Relaxed structures from a DFT study of the reaction Si-N + HF → Si-F + H-N of one molecule with one Si-N bond in hydrogenated amorphous silicon nitride (SiN:H) with 20% H (modelled as Si44N62H26)

They can include metastable forms, forms that only their symmetry keeps from distorting, and reference structures, such as a clean host or a free molecule. Many lattices were held, and may come from another functional. Learned potentials proposed many of the starting structures, and made any amorphous part.

A cell of the film with the gas or its products, at a minimum along the reaction's path (1 F, 27 H, 62 N and 44 Si atoms), relaxed in r2SCAN+rVV10:
134
Lattice="10.9457 0.0126 0.1342 0.0137 10.8447 -0.291 0.1327 -0.2902 11.6509" pbc="T T T"
N 7.61 4.147 0.031
Si 4.746 0.744 0.137
Si 2.042 7.414 0.053
N 9.889 9.184 0.088
N 3.54 6.448 0.25
N 4.444 4.004 0.298
N 9.43 6.419 0.414
N 0.926 3.123 0.516
N 6.492 6.537 0.453
H 1.909 2.807 0.59
Si 6.088 3.335 0.594
H 7.986 10.828 0.736
Si 7.926 5.638 0.864
Si 0.066 1.7 1.074
Si 10.156 7.849 1.18
N 1.169 0.344 1.327
N 5.032 8.696 1.258
N 0.958 7.52 1.383
Si 3.786 5.232 1.451
H 1.697 4.29 1.636
N 4.633 0.573 1.846
Si 5.845 7.31 1.861
H 3.174 2.639 2.041
N 2.367 4.8 2.245
N 5.808 3.198 2.377
H 9.407 7.977 2.424
H 7.478 8.755 2.447
Si 4.417 9.9 2.35
H 9.063 2.119 2.454
Si 4.396 2.123 2.633
N 7.716 5.268 2.551
N 5.006 5.89 2.56
Si 1.488 10.614 2.612
N 10.062 2.032 2.651
N 2.784 9.474 2.679
Si 1.602 8.143 2.879
N 6.936 8.065 2.979
H 8.552 4.983 3.059
N 0.41 9.363 3.146
Si 6.176 4.731 3.188
H 0.156 5 3.574
Si 1.638 5.101 3.743
N 1.245 1.15 3.881
N 5.203 10.086 3.897
N 1.96 6.849 4.006
Si 10.466 1.418 4.224
N 3.969 1.789 4.27
H 9.408 7.437 4.329
Si 6.231 8.793 4.368
N 9.306 0.093 4.502
H 4.683 7.074 4.641
Si 10.356 9.566 4.594
Si 2.34 2.08 4.903
N 2.069 3.836 4.906
N 6.219 4.654 4.942
Si 5.15 0.784 5.017
N 6.709 1.521 5.029
H 2.061 7.197 4.961
N 9.659 8.095 5.065
N 5.497 7.436 5.152
Si 7.908 0.289 5.545
H 8.853 4.269 5.532
N 7.317 9.498 5.473
Si 6.743 3.164 5.737
H 1.626 4.025 5.812
N 10.642 1.962 5.879
N 8.403 3.44 5.899
N 0.274 9.991 5.875
Si 6.306 6.159 5.968
H 3.094 9.57 6.008
Si 8.406 8.311 6.21
N 2.12 1.228 6.485
N 7.869 6.718 6.592
H 0.245 9.276 6.596
Si 0.484 0.736 6.741
N 4.726 0.762 6.655
Si 9.312 2.363 6.83
H 5.382 8.889 6.899
Si 3.235 0.023 6.989
N 8.401 0.884 7.101
H 9.908 5.235 7.097
N 6.057 3.166 7.367
H 2.828 6.697 7.365
F 1.143 3.597 7.492
N 5.554 5.907 7.481
H 0.22 3.608 7.722
N 8.915 9.037 7.664
Si 8.838 5.905 7.882
N 5.245 8.724 7.891
Si 5.224 1.796 7.971
H 9.802 3.027 8.044
H 0.936 5.637 8.127
N 3.107 6.756 8.346
Si 8.989 -0.162 8.39
N 10.581 0.528 8.442
Si 6.215 4.615 8.372
Si 4.79 7.171 8.432
H 8.515 8.554 8.471
H 7.717 2.422 8.555
N 3.338 -0.161 8.701
N 7.883 4.837 8.842
Si 5.01 10.118 8.84
N 6.062 0.591 8.86
H 10.226 7.555 8.89
N 4.063 2.414 9.145
Si 1.937 5.813 9.176
N 9.65 6.76 9.158
H 1.512 9.547 9.252
N 8.014 2.308 9.519
Si 2.928 1.237 9.638
N 1.346 1.906 9.674
N 5.31 4.718 9.802
N 8.347 10.542 9.778
Si 0.216 0.662 9.893
N 1.057 10.059 10.007
Si 7.146 0.971 10.117
Si 8.556 3.772 10.123
N 2.36 4.352 10.057
N 5.152 7.356 10.096
Si 3.99 3.746 10.226
N 10.331 4.184 10.257
Si 0.962 3.373 10.493
Si 10.376 5.952 10.53
N 1.058 6.6 10.461
N 5.267 9.917 10.549
Si 5.293 5.961 11.005
H 10.831 8.95 11.095
Si 4.625 8.518 11.247
N 3.261 0.736 11.252
Si 2.161 10.245 11.327
Si 9.142 10.334 11.336
N 2.899 8.684 11.358
N 10.2 0.9 11.49
N 6.219 1.504 11.491

A cell of the film with the gas or its products, at a minimum along the reaction's path (1 F, 27 H, 62 N and 44 Si atoms), relaxed in r2SCAN+rVV10:
134
Lattice="10.9457 0.0126 0.1342 0.0137 10.8447 -0.291 0.1327 -0.2902 11.6509" pbc="T T T"
N 7.581 4.149 0.043
Si 2.013 7.397 0.024
N 9.855 9.186 0.081
Si 4.711 0.743 0.156
N 3.528 6.456 0.243
N 4.432 3.993 0.326
N 9.396 6.427 0.397
N 0.902 3.091 0.523
N 6.464 6.554 0.451
H 1.885 2.78 0.604
Si 6.072 3.33 0.614
Si 7.895 5.647 0.861
H 7.957 -0.008 1.043
Si 0.03 1.691 1.09
Si 10.118 7.85 1.167
N 1.125 0.333 1.347
N 4.996 8.705 1.263
Si 3.765 5.239 1.444
N 0.922 7.527 1.352
H 1.662 4.313 1.556
N 4.597 0.58 1.867
Si 5.814 7.32 1.864
H 3.149 2.667 2.077
N 2.312 4.828 2.182
N 5.794 3.197 2.4
H 9.379 7.972 2.418
Si 4.382 9.903 2.366
H 9.043 2.165 2.477
H 7.443 8.771 2.454
N 7.685 5.287 2.553
N 4.976 5.895 2.563
Si 1.451 10.603 2.626
N 10.04 2.042 2.671
Si 4.374 2.135 2.65
N 2.748 9.466 2.683
Si 1.555 8.138 2.858
N 6.899 8.083 2.985
H 8.524 5.033 3.07
Si 6.15 4.74 3.199
N 0.369 9.357 3.15
H 0.068 5.014 3.436
Si 1.542 5.111 3.657
N 1.21 1.13 3.912
N 5.162 10.094 3.919
N 1.876 6.837 3.981
Si 10.429 1.436 4.248
N 3.932 1.799 4.288
H 9.436 7.455 4.365
Si 6.204 8.806 4.382
N 9.285 0.109 4.53
H 4.664 7.08 4.647
Si 10.345 9.59 4.617
N 1.97 3.849 4.806
Si 2.29 2.115 4.859
H 1.94 7.163 4.946
Si 5.116 0.794 5.038
N 6.675 1.529 5.05
N 6.188 4.664 4.953
N 9.654 8.122 5.103
N 5.472 7.445 5.163
H 8.813 4.287 5.529
N 7.293 9.512 5.485
Si 7.883 0.308 5.57
Si 6.714 3.175 5.755
H 1.836 4.15 5.775
N 10.613 2.004 5.892
N 8.371 3.459 5.907
N 0.304 10.047 5.871
Si 6.285 6.168 5.979
H 2.987 9.702 5.953
Si 8.379 8.322 6.227
N 2.081 1.381 6.564
N 7.85 6.724 6.592
H 0.296 9.33 6.592
N 4.683 0.801 6.676
Si 0.435 0.789 6.767
Si 9.299 2.419 6.87
H 5.258 8.875 6.883
Si 3.187 0.095 7.014
N 8.384 0.913 7.116
H 9.886 5.223 7.073
H 2.445 2.831 7.277
H 2.938 6.335 7.329
N 6.038 3.173 7.39
F 2.725 3.776 7.362
N 5.536 5.912 7.491
N 8.889 9.055 7.672
Si 8.829 5.889 7.87
N 5.149 8.717 7.88
Si 5.221 1.801 8.005
H 9.819 3.055 8.07
H 0.925 5.324 8.14
N 3.062 6.648 8.296
Si 8.951 -0.148 8.401
Si 6.195 4.622 8.389
Si 4.725 7.155 8.425
N 10.548 0.533 8.455
H 8.569 8.541 8.495
H 7.717 2.393 8.564
N 3.295 -0.145 8.712
H 10.286 7.496 8.844
Si 4.971 10.112 8.84
N 6.049 0.565 8.858
N 7.866 4.845 8.856
N 9.661 6.745 9.131
N 4.089 2.376 9.229
Si 1.916 5.702 9.159
H 1.485 9.561 9.262
N 7.964 2.309 9.544
N 1.327 1.916 9.643
Si 2.91 1.233 9.684
N 5.285 4.721 9.818
N 8.319 10.544 9.792
Si 0.19 0.672 9.898
N 1.024 10.068 10.016
Si 7.111 0.963 10.134
Si 8.535 3.767 10.133
N 2.352 4.314 10.135
N 5.101 7.368 10.083
Si 3.986 3.732 10.27
N 10.303 4.166 10.296
N 1.048 6.564 10.418
Si 0.931 3.358 10.512
Si 10.357 5.934 10.519
N 5.222 9.922 10.553
Si 5.27 5.981 10.998
H 10.789 8.943 11.079
Si 4.583 8.52 11.25
N 3.216 0.726 11.291
Si 2.117 10.235 11.347
Si 9.114 10.339 11.342
N 2.857 8.677 11.352
N 10.175 0.904 11.497
N 6.191 1.495 11.512

A cell of the film with the gas or its products, at a minimum along the reaction's path (1 F, 27 H, 62 N and 44 Si atoms), relaxed in r2SCAN+rVV10:
134
Lattice="10.9457 0.0126 0.1342 0.0137 10.8447 -0.291 0.1327 -0.2902 11.6509" pbc="T T T"
N 7.577 4.147 0.038
Si 2.046 7.381 0.036
N 9.892 9.163 0.1
Si 4.82 0.671 0.166
N 3.526 6.406 0.244
N 0.846 3.224 0.268
N 4.454 3.991 0.28
H 1.852 3.044 0.418
N 9.432 6.408 0.414
N 6.486 6.521 0.45
Si 6.076 3.305 0.604
Si 7.919 5.635 0.87
H 7.996 -0.003 1.018
Si 0.13 1.773 0.985
Si 10.163 7.84 1.198
N 1.215 0.391 1.31
N 5.027 8.663 1.266
Si 3.771 5.197 1.446
N 0.962 7.503 1.368
H 1.643 4.344 1.609
N 4.689 0.541 1.873
Si 5.835 7.282 1.862
H 3.186 2.586 2.007
N 2.35 4.752 2.252
H 9.201 2.342 2.427
N 5.804 3.181 2.376
H 9.414 7.935 2.445
H 7.484 8.716 2.435
Si 4.42 9.873 2.355
N 7.713 5.25 2.548
Si 4.401 2.093 2.635
N 10.178 2.109 2.62
N 4.991 5.862 2.55
Si 1.498 10.632 2.594
N 2.78 9.471 2.66
Si 1.603 8.145 2.861
N 6.935 8.038 2.975
H 8.543 5.029 3.094
N 0.409 9.372 3.116
Si 6.167 4.715 3.18
H 0.155 4.989 3.605
Si 1.637 5.088 3.76
N 1.279 1.139 3.905
N 5.187 10.063 3.904
N 1.96 6.846 3.991
Si 10.508 1.465 4.209
N 3.978 1.788 4.28
H 9.457 7.461 4.325
Si 6.233 8.788 4.354
N 9.337 0.141 4.477
Si 10.377 9.605 4.579
H 4.634 7.12 4.664
Si 2.357 2.072 4.937
N 6.203 4.653 4.927
H 2.058 7.198 4.945
Si 5.154 0.764 5.013
N 6.707 1.506 5.002
N 2.066 3.838 4.959
N 5.482 7.444 5.14
N 9.686 8.126 5.062
N 7.335 9.511 5.429
Si 7.927 0.305 5.511
H 8.814 4.314 5.529
Si 6.744 3.151 5.693
N 8.415 3.41 5.755
H 1.585 4.019 5.849
N 10.691 2.004 5.885
Si 6.278 6.157 5.941
N 0.285 10.034 5.862
H 3.083 9.567 5.997
Si 8.409 8.333 6.179
N 2.153 1.24 6.535
N 7.84 6.745 6.561
H 0.293 9.3 6.565
N 4.753 0.726 6.653
Si 0.503 0.772 6.764
Si 9.317 2.399 6.777
H 5.471 8.861 6.897
Si 3.262 0.001 7.009
N 8.425 0.899 7.066
H 9.86 5.238 7.112
N 6.058 3.145 7.323
N 5.507 5.883 7.439
H 2.788 6.912 7.365
N 8.893 9.053 7.646
Si 8.79 5.952 7.859
N 5.372 8.677 7.891
Si 5.278 1.754 7.96
H 9.637 3.039 8.018
H 1.013 5.63 8.025
Si 6.174 4.595 8.316
N 3.106 6.866 8.335
Si 9.005 -0.145 8.368
F 0.748 3.458 8.351
Si 4.809 7.162 8.417
H 8.389 8.622 8.425
N 3.441 10.584 8.417
N 10.597 0.526 8.453
H 7.827 2.312 8.521
N 6.119 0.544 8.844
N 7.82 4.876 8.796
Si 5.1 10.057 8.841
H 10.103 7.663 8.878
H 10.301 4.268 9.091
Si 1.978 5.83 9.115
N 9.619 6.805 9.135
N 4.142 2.336 9.171
H 1.54 9.393 9.303
N 7.932 2.334 9.527
Si 3.059 1.115 9.669
N 1.498 1.69 9.715
N 5.332 4.683 9.781
N 8.378 10.546 9.769
Si 0.282 0.557 9.891
N 2.448 4.354 9.937
N 1.078 9.937 10.03
Si 7.162 0.951 10.126
Si 1.046 3.297 10.082
Si 8.381 3.82 10.098
N 10.177 4.273 10.12
N 5.149 7.306 10.09
Si 4.025 3.705 10.197
N 1.064 6.563 10.428
Si 10.344 6.045 10.518
N 5.355 9.854 10.558
Si 5.286 5.912 11
H 10.864 8.961 11.14
Si 4.648 8.476 11.245
N 3.353 0.639 11.278
Si 2.197 10.209 11.338
Si 9.169 10.332 11.335
N 2.924 8.643 11.364
N 10.25 0.86 11.461
N 6.251 1.469 11.511

A cell of the film after the reaction (1 F, 27 H, 62 N and 44 Si atoms), relaxed in r2SCAN+rVV10:
134
Lattice="10.9457 0.0126 0.1342 0.0137 10.8447 -0.291 0.1327 -0.2902 11.6509" pbc="T T T"
N 7.555 4.16 0.037
Si 2.039 7.381 0.023
N 9.902 9.193 0.085
Si 4.798 0.683 0.156
N 3.516 6.406 0.233
N 0.913 3.186 0.258
N 4.435 3.991 0.268
H 1.915 2.988 0.391
N 9.39 6.471 0.425
N 6.46 6.528 0.451
Si 6.059 3.311 0.596
Si 7.888 5.657 0.871
H 8.021 0.033 1.016
Si 0.157 1.759 0.979
Si 10.151 7.885 1.198
N 1.219 0.373 1.304
N 5.017 8.669 1.259
Si 3.758 5.197 1.436
N 0.95 7.51 1.355
H 1.654 4.297 1.601
N 4.667 0.544 1.864
Si 5.813 7.286 1.863
H 3.169 2.587 2.008
N 2.339 4.748 2.241
H 9.199 2.302 2.401
N 5.786 3.186 2.369
H 9.406 7.998 2.444
H 7.46 8.721 2.423
Si 4.415 9.876 2.352
N 7.692 5.258 2.546
N 4.972 5.864 2.549
Si 4.388 2.096 2.629
N 10.182 2.1 2.603
Si 1.498 10.624 2.591
N 2.779 9.464 2.662
Si 1.598 8.141 2.852
N 6.922 8.038 2.968
H 8.521 5.073 3.105
N 0.407 9.369 3.108
Si 6.149 4.717 3.178
H 0.143 4.984 3.592
Si 1.625 5.084 3.746
N 1.275 1.136 3.896
N 5.189 10.061 3.899
N 1.95 6.84 3.977
Si 10.503 1.462 4.2
N 3.972 1.787 4.275
H 9.454 7.458 4.315
Si 6.233 8.783 4.355
N 9.333 0.136 4.468
Si 10.375 9.6 4.572
H 4.646 7.102 4.667
Si 2.351 2.072 4.928
N 2.053 3.835 4.946
N 6.199 4.647 4.925
H 2.059 7.188 4.931
Si 5.152 0.763 5.007
N 6.705 1.499 4.994
N 5.491 7.434 5.144
N 9.687 8.119 5.053
N 7.338 9.497 5.433
Si 7.924 0.295 5.507
H 8.829 4.287 5.495
Si 6.747 3.145 5.684
N 8.418 3.393 5.735
H 1.565 4.018 5.831
N 10.686 1.997 5.878
Si 6.293 6.148 5.943
N 0.294 10.025 5.85
H 3.087 9.574 5.985
Si 8.417 8.313 6.183
N 2.148 1.244 6.526
N 4.753 0.733 6.647
N 7.864 6.716 6.553
H 0.272 9.299 6.561
Si 0.499 0.764 6.75
Si 9.313 2.392 6.779
H 5.508 8.872 6.897
Si 3.261 0.007 6.998
H 9.894 5.209 7.019
N 8.42 0.884 7.062
N 6.076 3.144 7.321
H 2.792 6.994 7.376
N 5.538 5.883 7.452
N 8.918 9.03 7.645
Si 8.845 5.88 7.818
N 5.38 8.685 7.887
Si 5.287 1.757 7.953
H 9.622 3.046 8.018
H 1.055 5.689 7.952
Si 6.205 4.588 8.322
N 3.126 6.894 8.336
Si 8.999 -0.162 8.364
N 10.587 0.521 8.435
Si 4.828 7.168 8.414
N 3.435 10.594 8.406
H 7.861 2.289 8.53
F 0.534 3.633 8.451
H 8.503 8.557 8.45
N 6.119 0.543 8.838
N 7.868 4.847 8.794
H 10.29 7.475 8.809
Si 5.092 10.063 8.833
Si 1.984 5.841 9.077
N 9.692 6.702 9.099
N 4.151 2.342 9.159
H 1.553 9.435 9.274
N 7.934 2.32 9.539
Si 3.048 1.134 9.645
N 1.489 1.732 9.621
N 5.349 4.684 9.78
N 8.376 10.543 9.767
Si 0.287 0.585 9.862
N 2.451 4.358 9.884
Si 1.023 3.327 10.039
N 1.083 9.967 10.006
Si 7.152 0.941 10.128
Si 8.404 3.798 10.103
N 5.157 7.313 10.088
Si 4.025 3.714 10.176
N 1.063 6.548 10.415
N 10.177 4.179 10.524
Si 10.351 6.017 10.546
N 5.337 9.866 10.552
Si 5.277 5.917 10.994
H 10.865 8.973 11.113
Si 4.642 8.481 11.237
N 3.331 0.657 11.26
N 2.916 8.643 11.347
Si 2.194 10.21 11.321
Si 9.181 10.357 11.322
N 10.266 0.884 11.443
N 6.238 1.472 11.507
H 10.17 4.008 11.539

A cell of the film with the gas or its products, at a minimum along the reaction's path (1 F, 27 H, 62 N and 44 Si atoms), relaxed in r2SCAN+rVV10:
134
Lattice="10.9457 0.0126 0.1342 0.0137 10.8447 -0.291 0.1327 -0.2902 11.6509" pbc="T T T"
N 7.65 4.154 -0.005
Si 2.074 7.404 -0.035
N 9.916 9.193 0.014
Si 4.766 0.756 0.096
N 3.575 6.452 0.207
N 4.496 4.013 0.269
N 9.458 6.433 0.335
N 6.529 6.557 0.412
H 1.957 2.757 0.513
N 0.981 3.098 0.464
Si 6.133 3.34 0.559
Si 7.962 5.652 0.813
H 8.015 -0.003 0.976
Si 0.098 1.698 1.019
Si 10.176 7.86 1.104
N 5.052 8.71 1.213
N 1.195 0.342 1.268
N 0.976 7.519 1.286
Si 3.824 5.243 1.412
H 1.786 4.215 1.598
N 4.649 0.584 1.808
Si 5.878 7.334 1.818
H 3.203 2.639 1.973
N 2.42 4.77 2.208
N 5.843 3.206 2.345
H 9.424 7.974 2.347
Si 4.432 9.909 2.311
H 9.099 2.136 2.397
H 7.509 8.787 2.384
N 7.757 5.284 2.514
N 5.047 5.908 2.517
Si 1.502 10.604 2.549
N 10.099 2.048 2.594
Si 4.416 2.139 2.587
N 2.799 9.467 2.628
Si 1.602 8.14 2.794
N 6.969 8.104 2.926
H 8.595 4.948 2.99
N 0.406 9.361 3.049
Si 6.212 4.748 3.134
H 0.13 5.055 3.404
Si 1.604 5.109 3.654
N 1.261 1.116 3.839
N 1.923 6.854 3.91
N 5.22 10.114 3.859
Si 10.492 1.435 4.171
N 3.977 1.841 4.236
H 9.465 7.44 4.279
Si 6.281 8.838 4.321
N 9.331 0.122 4.448
Si 10.384 9.59 4.518
H 4.707 7.148 4.728
Si 2.32 2.082 4.848
N 1.866 3.781 4.804
H 2.225 7.165 4.832
N 6.185 4.67 4.917
Si 5.165 0.818 4.975
N 6.73 1.547 4.99
N 9.696 8.121 4.998
N 5.584 7.487 5.131
H 4.493 4.928 5.289
N 7.366 9.535 5.427
Si 7.945 0.325 5.505
H 8.872 4.313 5.476
F 3.729 5.48 5.54
H 1.277 3.925 5.629
Si 6.776 3.176 5.708
N 10.667 1.99 5.825
N 8.43 3.477 5.841
N 0.307 10.025 5.792
H 3.098 9.634 5.939
Si 6.388 6.221 5.96
Si 8.46 8.338 6.154
N 2.126 1.289 6.465
N 7.96 6.726 6.526
H 0.346 9.285 6.487
N 4.742 0.802 6.611
Si 0.493 0.759 6.691
Si 9.362 2.424 6.801
H 5.341 8.877 6.849
Si 3.248 0.071 6.946
H 9.972 5.212 7.018
N 8.436 0.928 7.056
N 6.093 3.19 7.332
H 3.068 6.309 7.27
N 5.666 5.946 7.474
N 8.953 9.057 7.61
Si 8.92 5.889 7.814
N 5.23 8.727 7.848
Si 5.265 1.813 7.932
H 9.879 3.062 8.001
H 1.063 5.28 8.033
N 3.164 6.628 8.24
Si 9.011 -0.144 8.336
Si 6.288 4.631 8.35
N 10.607 0.527 8.386
Si 4.813 7.165 8.393
H 8.6 8.549 8.423
H 7.805 2.387 8.509
N 3.359 -0.138 8.651
N 6.091 0.592 8.81
N 7.957 4.844 8.802
H 10.348 7.523 8.795
Si 5.026 10.128 8.791
N 4.112 2.423 9.111
Si 1.997 5.714 9.094
N 9.744 6.75 9.069
H 1.544 9.569 9.187
N 8.027 2.319 9.495
Si 2.959 1.257 9.589
N 1.374 1.925 9.581
N 8.371 10.55 9.725
Si 0.247 0.676 9.828
N 5.367 4.721 9.772
N 1.087 10.073 9.945
Si 7.167 0.974 10.077
Si 8.611 3.77 10.085
N 2.421 4.317 10.056
N 5.169 7.366 10.054
Si 4.054 3.741 10.205
N 10.374 4.174 10.24
N 1.118 6.571 10.344
Si 0.999 3.364 10.452
Si 10.426 5.94 10.462
N 5.285 9.931 10.503
Si 5.33 5.974 10.966
H 10.857 8.958 11.019
N 3.282 0.75 11.204
Si 4.648 8.53 11.201
N 2.921 8.685 11.289
Si 2.186 10.249 11.268
Si 9.174 10.346 11.275
N 10.235 0.91 11.429
N 6.247 1.508 11.455

A cell of the film with the gas or its products, at a minimum along the reaction's path (1 F, 27 H, 62 N and 44 Si atoms), relaxed in r2SCAN+rVV10:
134
Lattice="10.9457 0.0126 0.1342 0.0137 10.8447 -0.291 0.1327 -0.2902 11.6509" pbc="T T T"
Si 2.074 7.404 -0.062
N 9.915 9.182 -0.009
Si 4.766 0.746 0.072
N 4.489 4.003 0.232
N 3.587 6.453 0.152
N 9.456 6.42 0.324
N 0.962 3.101 0.426
N 6.525 6.537 0.39
H 1.947 2.806 0.525
Si 6.126 3.328 0.535
Si 7.959 5.636 0.793
H 8.02 -0.008 0.958
Si 0.101 1.688 0.998
Si 10.179 7.851 1.081
N 5.063 8.699 1.19
N 1.197 0.327 1.257
N 0.982 7.533 1.265
Si 3.812 5.239 1.362
H 1.697 4.355 1.473
N 4.637 0.576 1.782
Si 5.871 7.311 1.795
H 3.198 2.676 1.998
N 2.355 4.853 2.102
N 5.839 3.192 2.317
H 9.437 7.979 2.33
Si 4.434 9.898 2.284
H 9.095 2.109 2.373
H 7.515 8.741 2.394
N 7.743 5.268 2.482
N 5.025 5.889 2.488
Si 1.511 10.599 2.543
N 10.093 2.018 2.574
Si 4.414 2.128 2.578
N 2.803 9.45 2.606
Si 1.605 8.123 2.784
N 6.958 8.06 2.922
H 8.575 4.961 2.984
Si 6.199 4.73 3.116
N 0.426 9.349 3.075
H 0.141 4.893 3.378
Si 1.605 5.068 3.61
N 1.269 1.14 3.811
N 5.223 10.088 3.83
N 1.886 6.812 3.922
Si 10.489 1.416 4.155
N 3.989 1.783 4.214
H 9.419 7.446 4.266
Si 6.253 8.802 4.304
N 9.332 0.091 4.438
Si 10.381 9.564 4.531
H 4.689 7.093 4.592
Si 2.342 2.087 4.828
N 2.087 3.83 4.761
N 6.243 4.655 4.875
H 1.815 7.146 4.885
Si 5.177 0.788 4.952
N 6.739 1.526 4.962
N 9.673 8.095 5.009
N 5.514 7.442 5.093
H 8.9 4.264 5.418
N 7.336 9.511 5.411
Si 7.941 0.304 5.488
H 2.466 4.204 5.64
Si 6.791 3.164 5.67
N 10.677 1.968 5.803
N 8.446 3.454 5.823
N 0.319 9.995 5.8
Si 6.335 6.159 5.886
H 3.113 9.609 5.92
Si 8.415 8.322 6.151
N 2.14 1.268 6.437
N 7.86 6.732 6.55
H 0.258 9.296 6.535
N 4.757 0.774 6.59
Si 0.508 0.746 6.671
Si 9.377 2.405 6.78
H 5.376 8.889 6.817
Si 3.259 0.052 6.92
N 8.441 0.909 7.035
F 3.473 4.407 7.025
H 9.937 5.254 6.972
H 4.281 5.014 7.105
N 6.121 3.162 7.308
N 5.521 5.861 7.393
H 2.78 6.894 7.353
N 8.938 9.044 7.596
Si 8.891 5.901 7.794
N 5.276 8.723 7.814
Si 5.272 1.796 7.906
H 9.886 3.047 7.982
H 1.057 5.372 7.991
Si 9.013 -0.153 8.318
Si 6.288 4.594 8.322
N 3.11 6.826 8.32
N 10.61 0.514 8.367
Si 4.802 7.194 8.378
H 8.573 8.552 8.414
H 7.81 2.37 8.477
N 3.371 -0.16 8.628
N 6.105 0.58 8.784
N 7.935 4.851 8.778
H 10.311 7.53 8.797
Si 5.042 10.121 8.768
N 4.131 2.392 9.105
Si 1.991 5.74 9.071
N 9.717 6.747 9.061
H 1.558 9.553 9.175
N 8.021 2.316 9.467
Si 2.967 1.236 9.568
N 1.383 1.911 9.553
N 5.35 4.72 9.727
N 8.375 10.546 9.707
Si 0.255 0.662 9.807
N 1.094 10.059 9.928
N 2.418 4.322 10.001
N 5.22 7.362 10.022
Si 7.17 0.968 10.056
Si 8.603 3.764 10.059
Si 4.045 3.728 10.166
N 10.365 4.169 10.204
N 1.099 6.555 10.343
Si 0.996 3.357 10.407
Si 10.414 5.931 10.446
N 5.293 9.921 10.479
Si 5.338 5.964 10.931
H 10.858 8.951 10.999
N 3.282 0.735 11.184
Si 4.661 8.516 11.176
N 2.934 8.677 11.267
Si 2.191 10.238 11.254
Si 9.176 10.339 11.255
N 10.242 0.898 11.407
N 6.248 1.496 11.433
N 7.776 3.854 11.616

A cell of the film after the reaction (1 F, 27 H, 62 N and 44 Si atoms), relaxed in r2SCAN+rVV10:
134
Lattice="10.9457 0.0126 0.1342 0.0137 10.8447 -0.291 0.1327 -0.2902 11.6509" pbc="T T T"
Si 2.094 7.43 -0.037
N 9.929 9.186 0.03
Si 4.78 0.758 0.135
N 3.571 6.455 0.234
N 4.55 4.068 0.306
N 9.491 6.424 0.358
N 6.573 6.577 0.384
N 0.782 3.174 0.483
Si 6.192 3.321 0.553
H 8.023 10.824 0.694
Si 7.983 5.651 0.812
Si 0.097 1.713 1.036
Si 10.198 7.857 1.119
H 1.356 3.684 1.164
N 5.083 8.732 1.211
N 1.19 0.341 1.295
N 1.008 7.518 1.308
Si 3.816 5.251 1.472
H 1.567 5.507 1.568
N 4.679 0.622 1.84
Si 5.932 7.368 1.785
H 3.183 2.576 1.876
N 2.241 4.953 2.112
N 6 3.139 2.293
Si 4.461 9.943 2.304
H 9.107 2.147 2.432
H 9.463 7.973 2.372
H 7.57 8.8 2.421
N 7.78 5.27 2.523
N 5.101 5.972 2.489
N 10.102 2.026 2.633
Si 4.395 2.266 2.631
N 2.829 9.474 2.626
Si 1.528 10.611 2.57
Si 1.653 8.145 2.823
H 8.582 4.75 2.888
N 7.017 8.098 2.924
Si 6.195 4.717 3.037
N 0.451 9.348 3.099
F 4.09 4.011 3.417
H 0.136 5.034 3.609
Si 1.628 5.099 3.717
N 1.266 1.111 3.878
N 5.243 10.072 3.864
N 1.961 6.853 3.985
Si 10.498 1.413 4.193
N 3.955 1.716 4.242
H 9.473 7.436 4.302
Si 6.298 8.81 4.312
N 9.347 0.09 4.477
H 4.75 7.087 4.597
Si 10.413 9.571 4.555
Si 2.357 2.054 4.883
N 1.977 3.806 4.886
N 6.143 4.627 4.928
H 1.864 7.219 4.936
Si 5.155 0.757 4.982
N 6.727 1.497 5.006
H 5.113 4.535 5.024
N 9.725 8.097 5.036
N 5.561 7.453 5.109
N 7.369 9.502 5.439
Si 7.954 0.292 5.517
H 8.849 4.313 5.463
H 1.226 3.872 5.584
Si 6.79 3.087 5.743
N 10.675 1.996 5.84
N 8.42 3.468 5.821
N 0.317 10.017 5.838
Si 6.375 6.268 6.011
H 3.081 9.618 5.966
Si 8.472 8.338 6.17
N 2.128 1.284 6.503
N 4.739 0.768 6.625
N 7.936 6.737 6.554
H 0.301 9.304 6.562
Si 0.497 0.762 6.72
Si 9.361 2.422 6.802
H 5.284 8.884 6.863
Si 3.24 0.055 6.973
H 9.954 5.233 7.019
N 8.442 0.922 7.059
N 6.071 3.165 7.332
H 2.939 6.469 7.28
N 5.587 5.914 7.455
N 8.956 9.059 7.626
Si 8.91 5.894 7.837
N 5.224 8.714 7.863
Si 5.244 1.785 7.952
H 9.862 3.083 7.994
H 1.06 5.278 8.054
Si 6.258 4.613 8.349
N 3.128 6.658 8.267
Si 9.016 -0.137 8.355
N 10.607 0.537 8.409
Si 4.783 7.162 8.419
H 8.563 8.571 8.433
H 7.795 2.386 8.502
N 3.361 -0.142 8.677
N 6.101 0.575 8.805
N 7.927 4.841 8.78
H 10.28 7.572 8.832
Si 5.028 10.123 8.814
N 4.108 2.414 9.138
Si 1.988 5.703 9.124
N 9.717 6.764 9.09
H 1.568 9.569 9.217
N 8.033 2.315 9.484
Si 2.956 1.25 9.632
N 1.369 1.921 9.632
N 8.376 10.547 9.737
N 5.349 4.709 9.772
Si 0.249 0.669 9.856
N 1.098 10.07 9.969
Si 7.171 0.969 10.074
Si 8.62 3.773 10.065
N 2.417 4.315 10.092
N 5.157 7.341 10.07
Si 4.049 3.727 10.249
N 10.368 4.199 10.172
N 1.115 6.575 10.366
Si 0.985 3.363 10.49
Si 10.424 5.944 10.466
N 5.305 9.931 10.517
Si 5.323 5.942 10.996
H 10.879 8.975 11.047
N 3.3 0.738 11.228
Si 4.665 8.532 11.209
N 2.937 8.699 11.301
Si 2.197 10.265 11.298
Si 9.178 10.339 11.291
N 10.238 0.893 11.448
N 6.247 1.512 11.428
N 7.815 3.871 11.627
